Relaxed structures from a DFT study of these cases:
- an O vacancy with 2 N in place of 2 O beside it near the interface of amorphous Al2O3 on amorphous InGaZnO4
- an O vacancy near the interface of amorphous Al2O3 on amorphous InGaZnO4

They can include metastable forms and reference structures, such as a clean host or a free molecule. Learned potentials proposed many of the starting structures, and made any amorphous part.

A periodic cell (Al52Ga20In20N2O155Zn20, charge +4), relaxed in r2SCAN:
269
Lattice="11 0 0 0 11 0 0 0 25.6374" pbc="T T T"
Ga 8.303 3.714 0.281
O 7.562 9.447 0.267
O 0.259 9.899 0.28
In 2.6 3.931 0.468
Zn 6.908 0.223 0.594
Zn 3.521 0.491 0.621
O 5.692 7.193 0.704
Ga 5.71 5.286 1.011
O 5.845 3.189 1.135
O 8.994 5.269 1.121
In 10.946 6.116 1.095
In 3.549 7.468 1.104
In 9.408 9.045 1.055
O 1.374 7.693 1.162
O 3.865 5.336 1.383
O 9.12 2.595 1.545
O 3.128 2.17 1.613
Zn 0.016 2.897 1.629
O 3.342 9.796 1.588
O 0.465 0.967 1.772
Zn 1.472 9.613 1.839
O 0.933 4.497 2.201
O 5.848 0.2 2.354
Ga 5.713 2.047 2.491
O 9.723 7.505 2.563
O 8.859 10.498 2.561
O 6.439 5.509 2.799
Zn 8.53 5.775 2.951
Ga 10.423 0.279 3.087
O 4.265 7.712 3.124
Ga 2.824 1.997 3.389
Zn 8.78 2.829 3.388
In 4.343 9.874 3.425
O 0.484 9.73 3.571
O 7.098 2.066 3.729
Zn 4.953 4.669 3.803
O 4.578 2.673 3.857
Ga 1.419 4.915 3.94
O 1.188 6.775 3.884
Ga 10.836 7.983 3.959
In 6.109 7.286 4.051
In 7.415 10.91 4.111
O 3.033 0.371 4.175
O 9.426 4.383 4.299
O 1.66 2.988 4.375
O 10.073 1.424 4.489
Zn 3.007 7.132 4.542
O 3.248 5.161 4.592
O 6.042 9.357 4.579
O 7.986 6.809 4.845
Zn 1.763 10.219 5.014
O 3.096 8.876 5.332
Ga 5.779 2.418 5.385
Zn 10.909 3.09 5.437
O 6.195 4.231 5.408
O 8.668 10.061 5.653
O 10.594 8.106 5.815
O 6.837 1.05 5.935
O 0.835 4.833 5.869
In 8.245 4.895 5.899
O 5.198 6.801 5.938
In 2.767 3.874 6.253
In 9.857 0.566 6.473
In 8.484 8.138 6.465
O 4.248 2.275 6.58
O 0.886 10.666 6.726
Zn 0.155 6.334 6.75
In 4.588 8.553 6.765
Zn 2.76 0.867 7.109
O 9.812 2.633 7.053
Zn 5.692 5.31 7.081
O 1.593 2.463 7.251
O 9.251 6.278 7.32
Ga 0.457 8.96 7.32
O 4.508 10.552 7.396
In 6.653 10.852 7.544
O 7.387 4.307 7.74
O 1.492 7.511 7.658
O 6.822 8.739 7.706
O 4.042 4.487 7.883
O 8.593 0.418 8.194
Ga 4.493 2.532 8.485
In 8.154 2.532 8.529
O 10.129 9.093 8.617
O 6.144 1.688 8.741
In 0.291 3.06 8.765
O 4.093 8.379 8.859
Zn 8.427 5.482 8.983
O 3.354 1.072 9.084
O 5.99 6.052 9.143
Ga 4.201 10.268 9.276
Zn 2.312 7.453 9.366
O 0.129 1.129 9.588
O 9.483 3.849 9.641
Ga 4.436 5.198 9.561
In 6.241 8.011 9.69
O 1.672 4.07 10.047
In 9.53 10.954 10.041
Ga 10.023 7.959 10.095
Zn 1.794 0.643 10.242
O 4.516 3.438 10.208
O 8.355 7.092 10.153
O 5.856 10.077 10.252
O 0.562 7.037 10.402
O 3.405 6.364 10.528
Zn 6.285 1.17 10.631
O 8.181 1.507 10.576
N 2.87 10.021 10.726
Ga 2.943 3.266 11.186
O 9.781 9.368 11.322
In 0.908 5.376 11.571
O 2.269 1.697 11.787
In 9.169 2.865 11.779
N 3.286 9.719 11.854
Zn 7.832 6.364 11.951
O 5.285 1.187 12.214
Ga 4.089 6.461 12.245
O 5.854 7.193 12.19
O 10.897 3.744 12.326
O 8.046 4.567 12.354
O 3.217 4.677 12.434
Zn 5.133 10.26 12.371
O 10.163 1.101 12.753
Ga 0.973 1.351 13.07
Ga 9.78 9.007 13.148
O 8.313 7.812 13.193
O 3.255 7.474 13.45
O 0.512 8.3 13.431
Ga 2.206 9.152 13.381
O 0.666 5.655 13.647
Ga 5.975 2.031 13.653
O 7.816 2.235 13.719
Ga 6.593 8.124 13.796
O 5.799 3.84 13.899
O 1.507 10.828 13.937
Al 7.707 4.125 14.04
O 6.217 9.956 13.951
Al 0.057 4.073 14.146
Zn 3.895 4.139 14.11
O 1.132 2.664 14.29
Al 0.61 7.029 14.683
O 9.483 9.937 14.668
In 9.289 1.031 14.766
O 9.4 3.924 14.835
O 7.382 5.641 14.996
O 3.1 9.269 15.082
O 5.302 1.389 15.298
O 5.642 7.566 15.303
O 4.049 5.719 15.382
Al 3.615 7.548 15.361
O 10.171 7.238 15.64
Al 6.15 10.823 15.562
Al 1.956 10.48 15.687
O 3.138 3.439 15.783
O 1.944 6.841 15.761
Al 5.763 5.711 15.873
O 0.692 4.314 16.047
O 7.752 0.305 16.147
Al 1.34 2.534 16.084
Al 8.606 6.484 16.051
Al 2.385 5.122 16.159
Al 9.806 8.978 16.186
O 2.259 1.062 16.3
O 10.507 1.924 16.321
O 8.124 8.225 16.342
Al 4.627 2.673 16.438
O 0.484 9.67 16.355
Al 9.706 3.552 16.669
O 5.733 4.064 16.713
O 5.502 9.732 16.764
Al 6.477 8.202 16.974
O 8.02 2.782 17.208
O 8.856 5.128 17.181
O 3.915 7.685 17.314
O 6.588 6.36 17.4
Al 7.231 4.305 17.641
Al 7.837 1.113 17.734
O 2.716 10.19 17.658
O 4.27 1.927 17.946
O 2.496 5.226 17.899
Al 4.176 9.332 17.863
O 1.492 2.603 18.038
Al 0.978 9.588 18.066
Al 2.6 1.068 18.161
Al 2.712 6.9 18.386
O 10.119 9.085 18.436
O 10.259 3.492 18.472
O 6.444 0.514 18.637
O 1.338 7.962 18.579
O 9.301 0.79 18.679
Al 10.848 1.797 18.709
Al 1.12 4.314 18.675
O 6.712 8.492 18.728
O 0.85 0.214 18.812
O 0.068 5.739 18.851
Al 9.414 5.041 19.221
Al 7.171 6.778 19.175
O 7.442 4.724 19.342
O 8.909 6.833 19.326
Al 10.661 7.427 19.263
Al 5.096 1.503 19.495
O 4.523 9.347 19.639
Al 9.445 10.283 19.611
Al 6.354 9.962 19.809
O 3.3 0.89 19.895
O 3.434 6.743 19.979
O 1.846 4.241 20.358
O 5.925 6.379 20.375
O 0.42 1.911 20.451
O 5.97 2.793 20.455
O 7.976 10.181 20.499
Al 0.961 0.181 20.707
Al 6.13 4.612 20.805
Al 4.825 7.759 20.767
O 2.051 9.742 20.839
O 5.545 0.346 20.886
O 9.761 4.7 20.935
O 0.089 7.464 20.988
O 10.434 10.332 21.032
Al 3.732 10.466 20.952
Al 2.928 5.468 21.085
Al 1.278 2.986 21.49
O 6.185 8.781 21.459
O 4.36 4.566 21.646
Al 6.596 1.649 21.814
Al 0.037 5.777 21.818
Al 1.649 8.159 21.773
O 3.598 8.232 22.032
Al 7.586 9.608 22.129
O 8.263 2.327 22.242
O 1.799 6.273 22.175
O 7.18 4.838 22.304
Al 8.869 4.178 22.388
O 0.967 0.462 22.51
O 2.67 2.443 22.509
O 0.405 3.958 22.637
Al 10.591 10.222 22.843
O 3.842 10.918 22.756
Al 4.13 3.349 22.907
O 6.984 0.09 23.008
O 9.054 9.067 22.979
O 5.597 2.375 23.119
O 9.767 5.923 23.095
Al 2.438 0.831 23.292
O 0.756 8.854 23.277
Al 6.583 5.756 23.7
O 5.022 6.43 23.663
Al 4.128 7.895 23.658
Al 5.334 10.81 23.715
Al 9.268 7.454 23.753
Al 8.698 1.69 23.855
O 9.995 0.506 24.191
O 9.312 3.514 24.213
O 7.574 7.162 24.208
Al 0.1 3.9 24.33
O 5.347 9.116 24.262
O 4.069 3.476 24.675
O 2.815 8.026 24.798
O 2.113 0.488 24.948
Al 5.706 2.616 24.993
Al 1.039 8.394 25.011
O 6.717 4.608 25.095
O 5.183 0.786 25.219
O 7.491 1.926 25.162
O 1.018 5.113 25.204
O 10.264 7.647 25.226
Al 6.538 8.206 25.209
O 0.596 2.555 25.359
Al 0.423 0.725 25.502

A periodic cell (Al52Ga20In20N2O155Zn20, charge +4), relaxed in r2SCAN:
269
Lattice="11 0 0 0 11 0 0 0 25.6374" pbc="T T T"
O 7.562 9.474 0.229
O 0.26 9.899 0.224
Ga 8.28 3.74 0.253
In 2.576 3.945 0.513
O 5.684 7.173 0.644
Zn 6.922 0.23 0.706
Zn 3.528 0.539 0.679
In 9.402 9.086 1.041
Ga 5.679 5.286 1.078
O 8.976 5.29 1.089
In 3.564 7.515 1.081
O 1.385 7.718 1.138
O 5.826 3.23 1.171
In 10.965 6.13 1.159
O 3.83 5.385 1.351
O 9.104 2.751 1.622
Zn 0.026 2.87 1.63
O 3.325 9.829 1.633
O 0.374 0.948 1.724
O 3.066 2.185 1.672
Zn 1.447 9.649 1.825
O 0.931 4.462 2.177
O 5.813 0.295 2.387
O 8.764 10.625 2.438
O 9.625 7.523 2.509
Ga 5.773 2.131 2.572
O 6.395 5.561 2.864
Zn 8.437 5.813 2.937
Ga 10.344 0.293 3.083
O 4.315 7.704 3.085
Ga 2.837 2.02 3.472
Zn 8.863 2.871 3.529
O 0.371 9.72 3.481
In 4.249 9.903 3.519
O 1.037 6.697 3.687
O 7.145 2.139 3.817
O 4.588 2.714 3.9
Zn 4.966 4.721 3.945
Ga 10.717 7.963 3.938
Ga 1.312 4.86 3.979
In 7.355 10.932 4.107
O 9.388 4.563 4.223
Zn 2.86 7.103 4.192
O 2.904 0.391 4.291
In 6.049 7.345 4.282
O 1.609 3.012 4.365
O 10.098 1.473 4.478
O 6 9.406 4.503
O 3.194 5.196 4.575
O 7.943 6.9 4.985
Zn 1.538 10.151 5.037
O 2.902 8.805 5.063
O 8.759 10.066 5.445
Ga 5.744 2.461 5.476
O 6.184 4.285 5.54
Zn 0.154 2.945 5.681
O 10.655 8.12 5.739
O 6.633 0.946 5.928
O 0.854 4.93 5.925
In 8.356 5.017 5.937
O 5.047 6.822 6.102
In 2.801 4.114 6.419
In 9.78 0.531 6.455
In 8.689 8.245 6.55
O 4.171 2.413 6.581
Zn 0.318 6.579 6.745
O 0.825 10.748 6.746
Zn 2.764 0.952 6.934
In 3.817 8.278 6.858
O 9.775 2.613 7.053
O 1.538 2.553 7.176
O 4.151 10.397 7.176
Zn 5.71 5.376 7.267
O 9.428 6.312 7.389
O 1.735 7.701 7.625
In 6.387 10.822 7.594
O 7.056 8.81 7.726
O 7.492 4.429 7.755
Ga 0.866 9.354 8.001
O 8.462 0.409 8.123
O 4.052 4.542 8.117
In 8.107 2.535 8.506
Ga 4.404 2.679 8.535
O 6.093 1.924 8.63
O 10.132 9.057 8.652
In 0.252 3.005 8.787
O 3.293 1.184 9.018
Zn 8.566 5.499 9.014
O 4.165 8.298 8.961
O 5.983 6.098 9.144
Ga 3.883 10.276 9.056
In 6.324 8.138 9.533
N 2.046 9.731 9.499
O 0.026 1.07 9.6
Zn 2.308 7.682 9.637
O 5.677 10.431 9.649
O 9.445 3.778 9.668
O 1.629 3.955 10.018
Ga 4.648 5.21 10.046
In 9.385 10.889 9.959
Zn 1.735 0.502 10.16
O 8.366 7.025 10.228
Ga 10.01 7.902 10.15
O 4.503 3.364 10.399
O 0.552 6.971 10.432
Zn 6.096 1.248 10.495
O 8.075 1.452 10.574
O 3.284 6.384 10.669
Ga 2.826 3.101 11.187
O 9.759 9.36 11.322
In 1.041 5.305 11.624
O 5.784 8.483 11.566
O 2.207 1.46 11.701
In 9.168 2.771 11.755
O 5.539 5.752 11.909
Ga 4.453 7.249 11.908
Zn 7.581 6.272 11.978
O 5.362 1.008 12.252
O 10.966 3.56 12.315
O 8.195 4.525 12.428
Zn 5.666 10.159 12.395
O 2.769 4.334 12.549
O 10.125 0.954 12.791
Ga 0.925 1.284 13.008
Ga 9.762 9.001 13.121
O 8.293 7.767 13.191
Zn 4.418 4.753 13.342
N 3.409 7.75 13.311
Ga 2.112 9.048 13.491
O 0.349 5.629 13.635
O 0.432 8.255 13.554
Ga 5.98 1.951 13.681
O 7.825 2.135 13.737
O 1.631 10.761 13.863
O 5.905 3.764 13.996
Al 0.04 3.962 14.129
Al 7.779 4.033 14.069
O 6.421 10.074 14.2
O 0.977 2.461 14.361
Ga 7.157 8.417 14.434
O 9.421 9.874 14.692
In 9.328 1.034 14.824
Al 0.484 6.921 14.755
O 9.412 3.728 14.899
O 7.474 5.58 15.036
O 4.136 5.694 15.212
O 3.118 9.222 15.212
Al 3.698 7.513 15.299
O 5.703 7.559 15.336
O 5.345 1.413 15.372
O 2 6.766 15.591
Al 1.992 10.498 15.666
O 3.102 3.405 15.803
Al 5.82 5.658 15.804
Al 6.209 10.921 15.763
O 10.148 7.236 15.858
O 0.696 4.284 16.008
Al 2.475 5.049 16.021
Al 1.432 2.536 16.092
Al 8.563 6.444 16.201
O 8.011 8.268 16.221
O 7.855 0.289 16.285
O 2.314 1.038 16.31
Al 9.832 9.013 16.254
O 0.507 9.718 16.329
Al 4.605 2.736 16.399
O 10.55 1.851 16.507
Al 9.762 3.503 16.711
O 5.733 4.103 16.762
O 5.512 9.736 16.85
Al 6.375 8.146 17.047
O 8.917 5.071 17.248
O 8.039 2.777 17.291
O 3.989 7.647 17.322
O 6.735 6.343 17.382
Al 7.241 4.289 17.678
O 2.731 10.187 17.694
Al 7.891 1.13 17.836
O 2.509 5.233 17.799
O 4.324 1.941 17.931
Al 4.164 9.314 17.889
Al 1.011 9.606 18.037
O 1.558 2.585 18.055
Al 2.667 1.084 18.156
Al 2.734 6.869 18.351
O 10.1 9.089 18.358
O 10.335 3.492 18.506
O 1.353 7.957 18.508
Al 1.185 4.293 18.638
O 6.471 0.501 18.667
Al 10.893 1.771 18.654
O 0.857 0.186 18.826
O 9.326 0.806 18.788
O 6.746 8.449 18.762
O 0.135 5.726 18.889
Al 9.465 5.01 19.215
Al 7.214 6.741 19.217
Al 10.699 7.418 19.204
O 8.964 6.824 19.288
O 7.456 4.743 19.376
Al 5.121 1.509 19.486
Al 9.468 10.267 19.625
O 4.546 9.335 19.653
Al 6.373 9.949 19.826
O 3.345 0.892 19.884
O 3.441 6.733 19.955
O 1.892 4.228 20.335
O 0.456 1.893 20.447
O 5.927 6.374 20.384
O 5.974 2.799 20.465
O 8 10.14 20.513
Al 0.974 0.171 20.712
Al 6.129 4.608 20.828
Al 4.834 7.758 20.768
O 2.091 9.749 20.84
O 5.565 0.345 20.898
O 9.758 4.698 20.942
O 0.122 7.466 20.944
O 10.473 10.268 21.032
Al 3.768 10.49 20.961
Al 2.946 5.461 21.068
Al 1.3 2.985 21.477
O 6.19 8.777 21.476
O 4.361 4.569 21.673
Al 6.587 1.653 21.832
Al 0.034 5.755 21.82
Al 1.677 8.185 21.776
O 3.601 8.206 22.028
O 1.788 6.287 22.126
O 8.252 2.33 22.244
Al 7.587 9.609 22.155
O 7.176 4.844 22.317
Al 8.851 4.168 22.391
O 0.98 0.434 22.523
O 2.678 2.43 22.505
O 0.445 3.984 22.627
O 3.861 10.918 22.771
Al 4.122 3.345 22.94
Al 10.595 10.211 22.856
O 6.997 0.105 23.026
O 9.059 9.063 22.988
O 5.596 2.378 23.143
O 9.77 5.944 23.076
Al 2.448 0.827 23.309
O 0.754 8.828 23.261
O 5.016 6.434 23.632
Al 6.578 5.755 23.721
Al 4.142 7.916 23.658
Al 9.271 7.454 23.772
Al 5.346 10.833 23.758
Al 8.678 1.682 23.859
O 9.984 0.507 24.169
O 9.31 3.532 24.187
O 7.574 7.16 24.204
Al 0.102 3.918 24.325
O 5.359 9.124 24.256
O 4.047 3.464 24.703
O 2.82 8.053 24.776
O 2.132 0.511 24.969
Al 5.696 2.629 25.034
Al 1.035 8.384 25.01
O 6.689 4.608 25.103
O 7.508 1.956 25.199
O 0.998 5.135 25.209
O 10.263 7.642 25.235
Al 6.554 8.22 25.206
O 5.196 0.801 25.256
O 0.571 2.557 25.334
Al 0.42 0.727 25.484

A periodic cell (Al52Ga20In20N2O155Zn20, charge +3, net moment 1 μB), relaxed in r2SCAN:
269
Lattice="11 0 0 0 11 0 0 0 25.6374" pbc="T T T"
Ga 8.274 3.711 0.261
O 7.57 9.48 0.254
O 0.259 9.888 0.255
Zn 6.851 0.237 0.59
In 2.573 3.889 0.554
Zn 3.599 0.449 0.662
O 5.675 7.175 0.657
O 8.977 5.281 1.014
Ga 5.684 5.288 1.085
In 10.956 6.08 1.086
In 3.563 7.496 1.124
In 9.401 9.051 1.077
O 5.854 3.213 1.193
O 1.37 7.686 1.151
O 3.831 5.36 1.389
O 9.026 2.595 1.55
Zn 10.924 2.82 1.619
O 3.361 9.735 1.636
O 0.447 0.917 1.744
O 3.112 2.099 1.667
Zn 1.488 9.636 1.823
O 5.622 0.262 2.157
O 0.908 4.377 2.161
Ga 5.739 2.029 2.539
O 9.709 7.445 2.495
O 8.9 10.401 2.677
Zn 8.452 5.755 2.84
O 6.412 5.556 2.886
Ga 10.476 0.225 3.123
O 4.407 7.72 3.169
Ga 2.86 1.802 3.441
Zn 8.779 2.798 3.434
In 4.43 9.899 3.477
O 0.538 9.666 3.554
O 1.188 6.595 3.698
O 7.091 1.931 3.842
Ga 10.886 7.876 3.837
O 4.585 2.582 3.921
Zn 5.012 4.615 3.903
Ga 1.329 4.742 3.94
O 9.307 4.497 4.141
O 1.652 2.842 4.338
Zn 2.986 7.014 4.294
In 6.136 7.382 4.344
O 2.949 0.202 4.356
O 9.978 1.456 4.359
O 6.242 9.483 4.47
In 7.781 10.937 4.477
O 3.241 5.07 4.559
O 8.046 6.926 4.975
Zn 1.597 9.799 5.245
O 3.106 8.634 5.316
Ga 5.835 2.284 5.44
O 6.173 4.134 5.527
Zn 0.057 2.515 5.599
O 10.927 8.036 5.66
In 8.33 4.996 5.847
O 0.822 4.675 5.87
O 9.166 10.162 5.901
In 2.765 3.668 6.118
O 6.875 0.952 6.171
O 5.36 6.805 6.319
Zn 0.433 6.402 6.546
In 8.944 8.181 6.483
O 4.232 2.113 6.552
Zn 2.881 0.63 7
O 1.532 2.199 7.085
In 4.017 8.131 7.078
O 9.863 2.186 7.192
Zn 5.643 5.048 7.215
O 1.338 10.263 7.21
O 9.566 6.281 7.296
In 10.208 0.036 7.478
O 4.443 10.161 7.542
O 7.689 4.338 7.683
O 7.279 8.801 7.66
O 2.064 7.243 7.787
In 6.542 10.784 7.824
O 3.767 4.37 7.873
Ga 4.351 2.575 8.444
In 8.121 2.447 8.452
Ga 1.276 8.801 8.484
O 6.067 1.891 8.645
O 10.438 8.91 8.635
O 8.435 0.24 8.68
In 0.318 2.87 8.678
Zn 2.456 5.61 8.846
Zn 8.918 5.389 8.899
O 3.315 1.061 9.048
O 5.953 5.63 9.092
In 6.627 7.547 9.06
O 4.7 8.261 9.431
Ga 4.128 10.237 9.401
O 10.942 0.891 9.461
O 9.611 3.727 9.61
O 1.67 4.006 9.856
Zn 1.688 0.462 10.056
O 8.355 6.941 10.134
N 2.312 9.597 10.104
Ga 9.962 7.939 10.165
O 4.495 3.314 10.333
O 0.333 6.783 10.327
O 5.66 10.652 10.307
Ga 4.869 5.125 10.438
O 3.266 6.143 10.528
In 9.265 0.248 10.649
Zn 5.958 1.629 10.643
O 7.898 1.868 10.701
Ga 2.833 3.107 11.17
Ga 4.179 7.675 11.175
N 2.591 8.918 11.273
O 9.651 9.344 11.371
O 2.054 1.54 11.585
In 1.066 5.382 11.619
In 9.155 3.151 11.681
O 5.475 6.155 11.873
Zn 7.506 6.434 11.973
O 0.008 3.657 12.308
Zn 5.262 10.568 12.341
O 5.059 1.454 12.371
O 10.006 1.088 12.532
O 2.799 4.36 12.493
O 8.163 4.753 12.46
O 5.01 8.67 12.525
Ga 0.806 1.451 12.912
O 7.959 7.959 13.13
Ga 1.893 9.309 13.056
Ga 9.555 8.97 13.191
Zn 4.363 4.985 13.344
O 0.35 8.308 13.406
O 0.483 5.706 13.634
Ga 5.913 2.169 13.778
O 7.771 2.31 13.807
Ga 6.36 8.547 13.845
O 1.445 10.908 13.782
O 5.876 4.003 13.96
Al 0.032 4.081 14.148
Al 7.747 4.205 14.087
O 6.338 10.367 14.109
O 0.855 2.516 14.34
Al 0.506 7.066 14.685
O 2.951 9.11 14.693
O 9.464 10.027 14.659
In 9.229 1.134 14.821
O 9.391 3.916 14.871
O 7.421 5.734 15.029
O 4.074 5.853 15.158
O 5.594 7.717 15.336
O 5.331 1.576 15.446
Al 3.61 7.624 15.506
Al 1.949 10.48 15.514
O 1.954 6.849 15.606
Al 6.181 0.044 15.736
O 10.117 7.325 15.688
O 3.049 3.487 15.767
Al 5.777 5.792 15.793
O 0.661 4.343 15.988
Al 2.385 5.114 16.021
Al 1.374 2.564 16.058
Al 8.541 6.598 16.148
O 2.241 1.041 16.217
Al 9.782 9.088 16.217
O 7.819 0.38 16.288
O 0.511 9.694 16.261
Al 4.542 2.86 16.439
O 8.106 8.368 16.352
O 10.466 1.942 16.451
Al 9.712 3.616 16.691
O 5.667 4.233 16.747
O 5.453 9.828 16.787
Al 6.478 8.322 16.976
O 8.865 5.196 17.206
O 7.986 2.884 17.26
O 3.858 7.747 17.321
O 6.637 6.475 17.354
Al 7.2 4.41 17.643
O 2.731 10.195 17.554
Al 7.849 1.232 17.834
O 2.469 5.295 17.789
O 4.242 2.03 17.935
Al 4.177 9.386 17.921
O 1.507 2.636 17.989
Al 0.99 9.653 17.98
Al 2.605 1.103 18.097
O 10.107 9.181 18.349
Al 2.658 6.923 18.393
O 10.295 3.568 18.474
O 1.317 8.03 18.525
O 6.421 0.581 18.641
Al 10.862 1.841 18.637
Al 1.124 4.359 18.628
O 6.668 8.562 18.735
O 0.871 0.249 18.756
O 9.298 0.883 18.765
O 0.087 5.81 18.831
Al 9.421 5.114 19.197
Al 7.161 6.846 19.181
Al 10.664 7.496 19.234
O 7.422 4.834 19.338
O 8.911 6.924 19.287
Al 5.07 1.577 19.478
Al 9.444 10.336 19.603
O 4.502 9.389 19.668
O 3.3 0.906 19.837
Al 6.338 10.028 19.837
O 3.407 6.779 19.965
O 1.851 4.277 20.314
O 0.449 1.939 20.401
O 5.966 2.86 20.428
O 5.903 6.443 20.371
O 7.976 10.203 20.488
Al 0.964 0.216 20.683
Al 6.113 4.671 20.817
Al 4.806 7.804 20.795
O 2.053 9.777 20.82
O 5.529 0.417 20.879
O 9.745 4.763 20.908
Al 3.716 10.528 20.949
O 0.094 7.517 20.955
O 10.446 10.352 21.01
Al 2.911 5.501 21.079
Al 1.276 3.02 21.46
O 6.167 8.846 21.461
O 4.338 4.603 21.639
Al 6.577 1.72 21.812
Al 0.017 5.824 21.801
Al 1.644 8.2 21.773
O 3.574 8.252 22.042
Al 7.589 9.646 22.131
O 8.255 2.363 22.218
O 1.774 6.301 22.158
O 7.178 4.884 22.298
Al 8.871 4.219 22.38
O 0.978 0.492 22.493
O 2.662 2.482 22.499
O 0.382 3.978 22.607
O 3.834 10.953 22.735
Al 10.595 10.248 22.836
Al 4.104 3.408 22.936
O 6.975 0.131 22.986
O 9.052 9.083 22.961
O 5.591 2.467 23.105
O 9.748 5.962 23.066
Al 2.438 0.869 23.308
O 0.757 8.879 23.267
O 5.012 6.447 23.589
Al 6.566 5.769 23.719
Al 4.12 7.908 23.667
Al 5.328 10.825 23.693
Al 8.69 1.711 23.835
Al 9.253 7.475 23.762
O 9.987 0.514 24.156
O 9.31 3.53 24.183
O 7.561 7.179 24.211
Al 0.107 3.883 24.317
O 5.346 9.134 24.257
O 4.03 3.482 24.708
O 2.81 8.039 24.798
O 2.147 0.486 24.963
Al 5.695 2.664 25.003
Al 1.03 8.39 25.011
O 5.166 0.831 25.148
O 7.473 1.951 25.132
O 6.658 4.599 25.093
O 1.026 5.089 25.193
O 10.262 7.653 25.214
Al 6.539 8.23 25.221
O 0.572 2.527 25.338
Al 0.442 0.704 25.497
